Relaxed structures from a DFT study of Al on Ti's site at the prismatic ⟨a⟩ edge dislocation in Ti (P63/mmc)

They can include metastable forms and reference structures, such as a clean host or a free molecule. Learned potentials proposed many of the starting structures, and made any amorphous part.

The defect in the dipole's cell (AlTi647), relaxed in PBEsol with the first 418 atoms held:
648
Lattice="39.0903 0 0 1.3669 30.2865 0 0 0 9.1859" pbc="T T T"
Ti 23.411 1.481 0.001
Ti 35.373 1.464 0.001
Ti 38.375 1.549 0.001
Ti 20.424 1.571 0.001
Ti 2.349 1.72 0.001
Ti 17.387 1.731 0.001
Ti 5.351 1.794 0.001
Ti 8.366 1.8 0.001
Ti 11.387 1.804 0.001
Ti 14.396 1.802 0.001
Ti 24.913 3.932 0.001
Ti 27.893 3.876 0.001
Ti 30.874 3.868 0.001
Ti 33.861 3.909 0.001
Ti 21.937 4.013 0.001
Ti 36.849 3.979 0.001
Ti 0.764 4.079 0.001
Ti 18.945 4.115 0.001
Ti 3.854 4.269 0.001
Ti 6.862 4.295 0.001
Ti 9.87 4.295 0.001
Ti 12.877 4.305 0.001
Ti 15.878 4.289 0.001
Ti 26.432 6.398 0.001
Ti 29.382 6.362 0.001
Ti 32.337 6.375 0.001
Ti 35.302 6.436 0.001
Ti 23.477 6.478 0.001
Ti 38.282 6.525 0.001
Ti 2.228 6.642 0.002
Ti 20.506 6.574 0.001
Ti 17.483 6.685 0.001
Ti 5.391 6.898 0.001
Ti 8.375 6.884 0.002
Ti 11.351 6.891 0.001
Ti 14.333 6.92 0.001
Ti 27.943 8.894 0.002
Ti 30.827 8.877 0.002
Ti 33.71 8.913 0.002
Ti 25.071 8.961 0.001
Ti 36.578 9 0.001
Ti 22.211 9.059 0.001
Ti 39.423 9.109 0.001
Ti 19.377 9.171 0.001
Ti 3.113 9.296 0.001
Ti 16.602 9.344 0.001
Ti 5.839 9.607 0.001
Ti 8.523 9.632 0
Ti 11.192 9.638 0.001
Ti 13.875 9.627 0
Ti 23.729 11.575 0.001
Ti 37.869 11.627 0.001
Ti 20.923 11.703 0.001
Ti 1.561 11.802 0.001
Ti 18.141 11.864 0.001
Ti 4.327 12.024 0.001
Ti 15.372 12.058 0
Ti 7.117 12.158 0
Ti 9.85 12.176 0
Ti 12.583 12.172 0
Ti 19.621 14.385 0.001
Ti 2.85 14.49 0
Ti 16.836 14.532 0
Ti 5.649 14.619 0
Ti 14.035 14.642 0
Ti 8.451 14.713 0
Ti 11.234 14.721 0
Ti 18.288 17.035 0.001
Ti 4.19 17.102 0
Ti 15.478 17.134 0
Ti 7.008 17.199 0
Ti 12.66 17.216 0
Ti 9.834 17.254 0
Ti 16.933 19.626 0.001
Ti 5.546 19.679 0
Ti 8.393 19.742 0
Ti 14.098 19.705 0
Ti 11.25 19.751 0
Ti 4.048 22.139 0
Ti 18.423 22.095 0.001
Ti 6.919 22.209 0
Ti 9.806 22.24 0
Ti 12.693 22.23 0
Ti 15.567 22.177 0
Ti 17.145 24.63 0.001
Ti 5.343 24.656 0.001
Ti 8.299 24.703 0.001
Ti 11.252 24.716 0.001
Ti 14.201 24.69 0
Ti 3.774 27.076 0.001
Ti 6.763 27.138 0.001
Ti 15.732 27.129 0.001
Ti 18.709 27.059 0.001
Ti 9.754 27.17 0.001
Ti 12.748 27.167 0.001
Ti 2.236 29.48 0.001
Ti 20.234 29.476 0.001
Ti 5.241 29.573 0.001
Ti 8.236 29.614 0.001
Ti 11.249 29.623 0.001
Ti 14.257 29.614 0.001
Ti 17.243 29.571 0.001
Ti 21.884 0.766 2.297
Ti 36.899 0.769 2.298
Ti 0.867 0.935 2.298
Ti 18.854 0.921 2.297
Ti 3.864 1.004 2.298
Ti 6.856 1.041 2.298
Ti 9.875 1.048 2.298
Ti 12.889 1.037 2.298
Ti 15.872 0.995 2.297
Ti 26.385 3.129 2.298
Ti 29.379 3.104 2.298
Ti 32.376 3.125 2.298
Ti 23.403 3.187 2.298
Ti 35.368 3.178 2.298
Ti 20.412 3.292 2.297
Ti 38.373 3.281 2.298
Ti 2.346 3.454 2.298
Ti 5.339 3.489 2.298
Ti 8.357 3.471 2.298
Ti 11.383 3.473 2.298
Ti 14.395 3.491 2.297
Ti 17.376 3.454 2.297
Ti 24.949 5.619 2.298
Ti 27.9 5.572 2.298
Ti 30.854 5.567 2.298
Ti 33.814 5.604 2.298
Ti 22 5.694 2.297
Ti 36.776 5.669 2.298
Ti 0.678 5.772 2.298
Ti 19.022 5.796 2.297
Ti 3.771 5.925 2.298
Ti 6.843 5.861 2.298
Ti 9.865 5.852 2.298
Ti 12.887 5.869 2.298
Ti 15.95 5.94 2.297
Ti 29.377 8.042 2.298
Ti 23.627 8.146 2.298
Ti 26.494 8.072 2.298
Ti 32.266 8.056 2.298
Ti 35.148 8.111 2.298
Ti 20.787 8.239 2.297
Ti 38.002 8.199 2.298
Ti 1.756 8.311 2.298
Ti 7.156 8.42 2.299
Ti 9.861 8.409 2.297
Ti 12.566 8.43 2.298
Ti 17.958 8.35 2.297
Ti 4.507 8.522 2.297
Ti 15.214 8.545 2.297
Ti 25.107 10.613 2.298
Ti 22.278 10.708 2.297
Ti 36.501 10.655 2.298
Ti 19.467 10.822 2.297
Ti 39.325 10.765 2.298
Ti 3.027 10.933 2.298
Ti 8.491 11.031 2.296
Ti 11.216 11.036 2.297
Ti 16.682 10.976 2.297
Ti 5.783 11.106 2.297
Ti 13.925 11.126 2.296
Ti 20.94 13.322 2.297
Ti 1.539 13.408 2.297
Ti 18.159 13.468 2.297
Ti 4.312 13.583 2.297
Ti 15.382 13.616 2.296
Ti 7.101 13.678 2.296
Ti 9.845 13.676 2.296
Ti 12.59 13.691 2.296
Ti 19.62 15.993 2.297
Ti 2.842 16.089 2.297
Ti 16.836 16.133 2.297
Ti 5.642 16.208 2.297
Ti 14.029 16.231 2.296
Ti 8.444 16.283 2.297
Ti 11.225 16.29 2.296
Ti 4.16 18.729 2.297
Ti 18.306 18.656 2.297
Ti 6.988 18.82 2.297
Ti 12.653 18.835 2.297
Ti 15.484 18.76 2.297
Ti 9.82 18.866 2.297
Ti 5.482 21.335 2.297
Ti 16.987 21.277 2.297
Ti 8.358 21.395 2.297
Ti 11.242 21.402 2.297
Ti 14.12 21.357 2.297
Ti 3.851 23.811 2.297
Ti 15.668 23.847 2.297
Ti 18.626 23.76 2.297
Ti 6.816 23.886 2.297
Ti 9.772 23.919 2.297
Ti 12.721 23.905 2.297
Ti 20.179 26.227 2.297
Ti 2.291 26.268 2.297
Ti 5.279 26.346 2.297
Ti 17.201 26.312 2.297
Ti 8.265 26.399 2.297
Ti 11.247 26.414 2.297
Ti 14.226 26.38 2.297
Ti 21.695 28.668 2.297
Ti 39.85 28.698 2.297
Ti 3.764 28.789 2.297
Ti 6.75 28.849 2.297
Ti 15.731 28.833 2.297
Ti 18.706 28.764 2.297
Ti 9.744 28.885 2.297
Ti 12.745 28.879 2.297
Ti 23.411 1.481 4.594
Ti 35.373 1.464 4.594
Ti 38.375 1.549 4.594
Ti 20.424 1.571 4.594
Ti 2.349 1.72 4.594
Ti 17.387 1.73 4.594
Ti 5.351 1.794 4.594
Ti 8.366 1.8 4.594
Ti 11.387 1.803 4.594
Ti 14.396 1.802 4.594
Ti 24.913 3.932 4.594
Ti 27.893 3.875 4.594
Ti 30.874 3.868 4.594
Ti 33.861 3.909 4.594
Ti 21.937 4.013 4.594
Ti 36.849 3.979 4.594
Ti 0.764 4.079 4.594
Ti 18.945 4.115 4.594
Ti 3.854 4.269 4.594
Ti 6.862 4.295 4.594
Ti 9.87 4.295 4.594
Ti 12.877 4.305 4.594
Ti 15.878 4.289 4.594
Ti 26.432 6.398 4.594
Ti 29.382 6.362 4.594
Ti 32.337 6.375 4.594
Ti 35.302 6.436 4.594
Ti 23.477 6.478 4.594
Ti 38.282 6.525 4.594
Ti 2.228 6.642 4.595
Ti 20.506 6.574 4.594
Ti 17.483 6.685 4.594
Ti 5.39 6.898 4.594
Ti 8.375 6.884 4.595
Ti 11.351 6.89 4.594
Ti 14.332 6.92 4.594
Ti 27.943 8.894 4.594
Ti 30.827 8.877 4.595
Ti 33.71 8.913 4.595
Ti 25.071 8.961 4.594
Ti 36.578 9 4.594
Ti 22.211 9.059 4.594
Ti 39.423 9.109 4.594
Ti 19.377 9.171 4.594
Ti 3.113 9.296 4.594
Ti 16.602 9.344 4.594
Ti 5.839 9.607 4.594
Ti 8.523 9.632 4.593
Ti 11.192 9.638 4.594
Ti 13.875 9.628 4.593
Ti 23.729 11.575 4.594
Ti 37.869 11.626 4.594
Ti 20.923 11.703 4.594
Ti 1.561 11.802 4.594
Ti 18.142 11.864 4.594
Ti 4.327 12.024 4.593
Ti 15.372 12.058 4.593
Ti 7.117 12.158 4.593
Ti 9.85 12.176 4.593
Ti 12.583 12.172 4.593
Ti 19.621 14.385 4.594
Ti 2.85 14.49 4.593
Ti 16.836 14.532 4.593
Ti 5.649 14.619 4.593
Ti 14.035 14.642 4.593
Ti 8.451 14.714 4.593
Ti 11.234 14.721 4.593
Ti 18.288 17.035 4.594
Ti 4.19 17.102 4.593
Ti 15.478 17.134 4.593
Ti 7.008 17.199 4.593
Ti 12.66 17.216 4.593
Ti 9.834 17.254 4.593
Ti 16.933 19.626 4.593
Ti 5.546 19.679 4.593
Ti 8.393 19.742 4.593
Ti 14.098 19.705 4.593
Ti 11.25 19.751 4.593
Ti 4.048 22.139 4.593
Ti 18.423 22.095 4.593
Ti 6.919 22.209 4.593
Ti 9.806 22.24 4.593
Ti 12.693 22.23 4.593
Ti 15.567 22.177 4.593
Ti 17.145 24.63 4.593
Ti 5.343 24.656 4.594
Ti 8.299 24.703 4.593
Ti 11.252 24.716 4.593
Ti 14.201 24.69 4.593
Ti 3.774 27.076 4.594
Ti 6.763 27.138 4.594
Ti 15.732 27.129 4.594
Ti 18.709 27.059 4.594
Ti 9.754 27.17 4.594
Ti 12.748 27.167 4.594
Ti 2.236 29.48 4.594
Ti 20.234 29.476 4.594
Ti 5.241 29.573 4.594
Ti 8.236 29.614 4.594
Ti 11.249 29.623 4.594
Ti 14.257 29.615 4.594
Ti 17.243 29.571 4.594
Ti 21.884 0.766 6.89
Ti 36.899 0.769 6.89
Ti 0.867 0.935 6.891
Ti 18.854 0.92 6.89
Ti 3.864 1.004 6.89
Ti 6.856 1.041 6.891
Ti 9.875 1.048 6.891
Ti 12.889 1.037 6.89
Ti 15.872 0.995 6.89
Ti 26.385 3.129 6.891
Ti 29.379 3.104 6.891
Ti 32.376 3.125 6.891
Ti 23.403 3.187 6.89
Ti 35.368 3.178 6.891
Ti 20.412 3.292 6.89
Ti 38.373 3.281 6.891
Ti 2.346 3.454 6.891
Ti 5.339 3.489 6.891
Ti 8.357 3.471 6.891
Ti 11.383 3.473 6.891
Ti 14.395 3.491 6.89
Ti 17.376 3.454 6.89
Ti 24.949 5.619 6.891
Ti 27.901 5.572 6.891
Ti 30.854 5.567 6.891
Ti 33.814 5.604 6.891
Ti 22 5.694 6.89
Ti 36.776 5.669 6.891
Ti 0.678 5.773 6.891
Ti 19.022 5.796 6.89
Ti 3.771 5.925 6.891
Ti 6.843 5.861 6.89
Ti 9.865 5.852 6.891
Ti 12.887 5.869 6.891
Ti 15.95 5.94 6.89
Ti 29.377 8.042 6.891
Ti 23.627 8.146 6.891
Ti 26.494 8.072 6.891
Ti 32.266 8.056 6.891
Ti 35.148 8.111 6.891
Ti 20.787 8.239 6.89
Ti 38.002 8.199 6.891
Ti 1.756 8.311 6.891
Ti 7.156 8.42 6.893
Ti 9.861 8.409 6.89
Ti 12.566 8.43 6.89
Ti 17.958 8.35 6.89
Ti 4.507 8.522 6.89
Ti 15.214 8.545 6.89
Ti 25.107 10.613 6.891
Ti 22.278 10.708 6.89
Ti 36.501 10.655 6.891
Ti 19.467 10.822 6.89
Ti 39.325 10.765 6.891
Ti 3.027 10.933 6.891
Ti 8.491 11.031 6.889
Ti 11.216 11.037 6.89
Ti 16.682 10.977 6.89
Ti 5.783 11.106 6.89
Ti 13.925 11.126 6.889
Ti 20.94 13.322 6.89
Ti 1.539 13.408 6.89
Ti 18.159 13.468 6.89
Ti 4.312 13.583 6.89
Ti 15.382 13.616 6.889
Ti 7.101 13.678 6.889
Ti 9.845 13.676 6.89
Ti 12.59 13.691 6.889
Ti 19.62 15.993 6.89
Ti 2.842 16.089 6.89
Ti 16.835 16.133 6.89
Ti 5.642 16.209 6.89
Ti 14.029 16.231 6.89
Ti 8.444 16.283 6.89
Ti 11.226 16.29 6.89
Ti 4.16 18.729 6.89
Ti 18.306 18.656 6.89
Ti 6.988 18.82 6.89
Ti 12.653 18.835 6.89
Ti 15.484 18.76 6.89
Ti 9.82 18.866 6.89
Ti 5.482 21.335 6.89
Ti 16.987 21.277 6.89
Ti 8.358 21.395 6.89
Ti 11.242 21.402 6.89
Ti 14.12 21.357 6.89
Ti 3.851 23.811 6.89
Ti 15.668 23.847 6.89
Ti 18.626 23.76 6.89
Ti 6.816 23.886 6.89
Ti 9.772 23.919 6.89
Ti 12.721 23.905 6.89
Ti 20.179 26.227 6.89
Ti 2.291 26.268 6.89
Ti 5.279 26.346 6.89
Ti 17.201 26.312 6.89
Ti 8.265 26.399 6.89
Ti 11.247 26.414 6.89
Ti 14.226 26.38 6.89
Ti 21.695 28.668 6.89
Ti 39.85 28.698 6.89
Ti 3.764 28.789 6.89
Ti 6.75 28.849 6.89
Ti 15.731 28.832 6.89
Ti 18.706 28.764 6.89
Ti 9.744 28.885 6.89
Ti 12.745 28.879 6.89
Ti 26.393 1.416 0.002
Ti 29.386 1.384 0.001
Ti 32.383 1.407 0.002
Ti 29.386 11.421 0.002
Ti 32.225 11.431 0.002
Ti 26.555 11.482 0.002
Ti 35.054 11.51 0.002
Ti 27.995 14.018 -0.001
Ti 30.789 13.97 0.003
Ti 25.184 14.097 0.003
Ti 36.391 14.137 0.002
Ti 22.4 14.23 0.001
Ti 39.162 14.312 0.001
Ti 26.621 16.609 0.001
Ti 29.415 16.569 0.008
Ti 32.141 16.575 0.007
Ti 34.937 16.637 0.001
Ti 21.081 16.904 0.001
Ti 1.384 16.986 0
Ti 30.769 19.254 0.035
Ti 22.554 19.408 0.002
Ti 19.754 19.526 0.001
Ti 38.99 19.471 0.002
Ti 2.714 19.585 0
Ti 26.798 21.738 0.018
Ti 34.721 21.748 0.021
Ti 24.066 21.89 0.002
Ti 37.462 21.936 0.002
Ti 1.201 22.045 0
Ti 21.256 21.999 0
Ti 29.246 24.39 0.007
Ti 32.286 24.392 0.008
Ti 20.096 24.55 0.001
Ti 23.079 24.454 0.003
Ti 38.479 24.482 0.003
Ti 2.382 24.581 0.001
Ti 24.734 26.793 0
Ti 27.73 26.772 0.003
Ti 33.796 26.771 0.003
Ti 36.8 26.796 0
Ti 21.7 26.949 0.001
Ti 39.86 26.968 0.001
Ti 29.247 29.217 0.001
Ti 32.268 29.215 0.001
Ti 35.272 29.249 0
Ti 23.264 29.323 0.001
Ti 26.248 29.254 0
Ti 38.27 29.316 0.001
Ti 24.876 0.683 2.297
Ti 27.876 0.652 2.298
Ti 30.891 0.652 2.298
Ti 33.896 0.685 2.298
Ti 30.804 10.539 2.298
Ti 27.949 10.55 2.298
Ti 33.66 10.573 2.298
Ti 29.372 13.047 2.297
Ti 26.554 13.11 2.297
Ti 32.212 13.06 2.297
Ti 35.03 13.142 2.297
Ti 23.738 13.195 2.297
Ti 37.846 13.244 2.297
Ti 27.98 15.604 2.297
Ti 30.782 15.56 2.296
Ti 33.586 15.627 2.296
Ti 25.178 15.696 2.297
Ti 36.388 15.738 2.297
Ti 22.396 15.835 2.297
Ti 39.162 15.912 2.297
Ti 29.399 18.124 2.295
Ti 32.145 18.132 2.296
Ti 26.627 18.166 2.297
Ti 34.921 18.2 2.296
Ti 23.872 18.348 2.297
Ti 37.672 18.415 2.297
Ti 21.102 18.518 2.297
Ti 1.353 18.602 2.297
Ti 28.141 20.623 2.297
Ti 33.388 20.638 2.295
Al 30.764 20.72 2.295
Ti 25.419 20.862 2.296
Ti 36.111 20.918 2.297
Ti 22.66 21.051 2.297
Ti 38.874 21.121 2.297
Ti 2.619 21.238 2.297
Ti 19.841 21.172 2.297
Ti 27.735 23.365 2.297
Ti 30.768 23.422 2.297
Ti 33.801 23.379 2.295
Ti 24.65 23.56 2.297
Ti 36.904 23.607 2.296
Ti 21.606 23.661 2.297
Ti 39.957 23.715 2.297
Ti 26.239 25.976 2.297
Ti 29.252 25.978 2.297
Ti 32.271 25.984 2.296
Ti 35.288 25.993 2.297
Ti 23.173 26.128 2.297
Ti 38.376 26.169 2.297
Ti 24.734 28.518 2.297
Ti 27.732 28.468 2.297
Ti 30.755 28.465 2.297
Ti 33.781 28.474 2.297
Ti 36.786 28.531 2.297
Ti 26.393 1.416 4.594
Ti 29.386 1.384 4.595
Ti 32.383 1.408 4.594
Ti 29.386 11.421 4.593
Ti 32.225 11.431 4.593
Ti 26.555 11.482 4.594
Ti 35.054 11.51 4.594
Ti 27.995 14.018 4.595
Ti 30.789 13.97 4.591
Ti 33.584 14.037 4.595
Ti 25.184 14.097 4.592
Ti 36.391 14.137 4.592
Ti 22.4 14.23 4.594
Ti 39.162 14.312 4.593
Ti 26.621 16.608 4.594
Ti 29.415 16.569 4.585
Ti 32.142 16.573 4.585
Ti 34.937 16.637 4.592
Ti 23.856 16.758 4.596
Ti 37.696 16.821 4.596
Ti 21.081 16.904 4.594
Ti 1.384 16.986 4.594
Ti 28.042 19.101 4.605
Ti 33.493 19.109 4.604
Ti 25.323 19.261 4.598
Ti 30.767 19.253 4.554
Ti 36.213 19.306 4.599
Ti 22.554 19.407 4.593
Ti 19.754 19.526 4.594
Ti 38.989 19.471 4.592
Ti 2.713 19.585 4.593
Ti 26.797 21.738 4.57
Ti 34.721 21.749 4.574
Ti 29.412 21.834 4.633
Ti 32.108 21.837 4.637
Ti 24.066 21.89 4.591
Ti 37.462 21.936 4.591
Ti 1.201 22.045 4.593
Ti 21.255 21.999 4.594
Ti 26.184 24.338 4.6
Ti 35.362 24.344 4.601
Ti 29.248 24.39 4.585
Ti 32.287 24.394 4.584
Ti 20.095 24.55 4.593
Ti 23.079 24.454 4.591
Ti 38.479 24.482 4.59
Ti 2.382 24.581 4.593
Ti 24.734 26.793 4.594
Ti 27.73 26.772 4.591
Ti 30.762 26.783 4.598
Ti 33.797 26.772 4.591
Ti 36.8 26.796 4.595
Ti 21.7 26.949 4.594
Ti 39.86 26.968 4.593
Ti 29.247 29.217 4.593
Ti 32.268 29.215 4.593
Ti 35.272 29.25 4.595
Ti 23.263 29.323 4.593
Ti 26.248 29.254 4.595
Ti 38.27 29.315 4.593
Ti 27.875 0.649 6.89
Ti 30.892 0.65 6.891
Ti 24.878 0.683 6.89
Ti 33.894 0.684 6.891
Ti 27.948 10.549 6.891
Ti 30.805 10.534 6.891
Ti 33.661 10.572 6.891
Ti 29.373 13.04 6.89
Ti 26.551 13.109 6.89
Ti 32.21 13.052 6.89
Ti 35.034 13.14 6.89
Ti 23.738 13.195 6.89
Ti 37.845 13.245 6.89
Ti 30.782 15.538 6.889
Ti 27.986 15.606 6.89
Ti 33.58 15.628 6.89
Ti 25.18 15.688 6.89
Ti 36.386 15.729 6.89
Ti 22.395 15.834 6.89
Ti 39.164 15.911 6.89
Ti 29.425 18.083 6.889
Ti 32.12 18.089 6.888
Ti 26.628 18.159 6.89
Ti 34.922 18.191 6.889
Ti 23.869 18.353 6.89
Ti 37.676 18.422 6.89
Ti 21.103 18.52 6.89
Ti 1.352 18.604 6.89
Ti 28.098 20.605 6.889
Ti 30.764 20.625 6.887
Ti 33.432 20.618 6.889
Ti 25.421 20.878 6.889
Ti 36.106 20.938 6.889
Ti 22.662 21.049 6.889
Ti 38.873 21.118 6.89
Ti 2.618 21.238 6.89
Ti 19.841 21.173 6.89
Ti 27.789 23.324 6.889
Ti 33.745 23.336 6.889
Ti 30.766 23.4 6.888
Ti 24.625 23.558 6.89
Ti 36.932 23.608 6.889
Ti 21.606 23.663 6.89
Ti 39.957 23.717 6.89
Ti 26.241 25.978 6.89
Ti 29.241 25.96 6.889
Ti 32.281 25.964 6.89
Ti 35.286 25.994 6.89
Ti 23.172 26.124 6.89
Ti 38.378 26.166 6.89
Ti 24.731 28.518 6.89
Ti 27.735 28.462 6.89
Ti 30.755 28.464 6.89
Ti 33.777 28.467 6.89
Ti 36.789 28.531 6.89
Ti 29.413 21.833 9.144
Ti 32.11 21.838 9.142
Ti 33.584 14.037 9.185
Ti 23.856 16.758 9.185
Ti 37.696 16.821 9.184
Ti 28.042 19.101 9.175
Ti 33.493 19.108 9.173
Ti 25.323 19.261 9.182
Ti 36.213 19.306 9.18
Ti 26.183 24.338 9.179
Ti 35.362 24.344 9.178
Ti 30.761 26.782 9.182
